Relaxed structures: Fm-3m ErAs(100) on Fm-3m Cu(100)

2 cells of ErAs(100) on 5 of Cu(100), with [010] along [01-3]; the film is strained by −1.7% and −1.7% in the plane and +0.7% along its normal. The learned potential PET-MAD placed the film on the substrate, for up to three pairs of terminations. DFT then relaxed up to 6 Å on each side of the interface, with the rest of the substrate held and the rest of the film rigid, and the same atoms of each slab alone.

The interface (10 As, 35 Cu and 10 Er atoms), relaxed in r2SCAN+rVV10:
55
Lattice="2.5239 5.0479 0 -5.0479 2.5239 0 0 0 38.4" pbc="T T F"
Cu -2.524 2.523 6.886
Cu 0 2.523 6.886
Cu -2.524 5.047 6.886
Cu 0 5.047 6.886
Cu -2.524 7.57 6.886
Cu -1.263 1.261 8.604
Cu -3.787 3.784 8.604
Cu -1.263 3.784 8.604
Cu 1.261 3.784 8.604
Cu -1.263 6.308 8.604
Cu 0.001 0.001 10.382
Cu -2.523 2.525 10.382
Cu 0.001 2.525 10.382
Cu -2.523 5.049 10.382
Cu 0.001 5.049 10.382
Cu -1.262 1.262 12.136
Cu -3.786 3.786 12.136
Cu -1.262 3.786 12.136
Cu 1.262 3.786 12.136
Cu -1.262 6.31 12.136
Cu 0.003 0.012 13.922
Cu -2.535 2.527 13.922
Cu 0.011 2.522 13.922
Cu -2.527 5.037 13.922
Cu 0 5.048 13.928
Cu -1.213 1.285 15.685
Cu 1.285 3.738 15.685
Cu -1.311 3.764 15.685
Cu -1.285 6.359 15.685
Cu -3.786 3.786 15.827
Cu 0 5.048 17.201
Cu -2.52 2.47 17.562
Cu -0.005 2.579 17.561
Cu 2.469 5.044 17.562
Cu -2.47 5.053 17.562
As -1.263 2.527 19.759
As -2.525 6.313 19.759
Er -3.787 3.789 19.944
Er -0.001 5.051 19.883
Er -1.263 2.527 22.706
As -3.787 3.789 22.72
As -0.001 5.051 22.702
Er -2.525 6.313 22.706
As -1.263 2.527 25.57
Er -3.787 3.789 25.57
Er -0.001 5.051 25.57
As -2.525 6.313 25.57
Er -1.262 2.529 28.5
As -3.788 3.79 28.469
As -0.002 5.052 28.469
Er -2.524 6.315 28.5
Er -3.788 3.792 31.314
Er -0.002 5.054 31.314
As -1.262 2.53 31.475
As -2.524 6.316 31.475

The strained slab of Fm-3m ErAs(100) alone (10 As and 10 Er atoms), relaxed in r2SCAN+rVV10:
20
Lattice="2.5239 5.0479 0 -5.0479 2.5239 0 0 0 25.6" pbc="T T F"
As -1.262 2.528 6.984
As -2.524 6.314 6.984
Er -3.787 3.791 7.154
Er -0.001 5.053 7.154
Er -1.262 2.528 9.914
As -3.786 3.791 9.944
As 0 5.053 9.944
Er -2.524 6.314 9.914
As -1.262 2.529 12.801
Er -3.786 3.791 12.801
Er 0 5.053 12.801
As -2.524 6.315 12.801
Er -1.261 2.53 15.731
As -3.786 3.792 15.7
As 0 5.054 15.7
Er -2.522 6.316 15.731
Er -3.787 3.794 18.545
Er -0.001 5.056 18.545
As -1.261 2.531 18.706
As -2.523 6.317 18.706
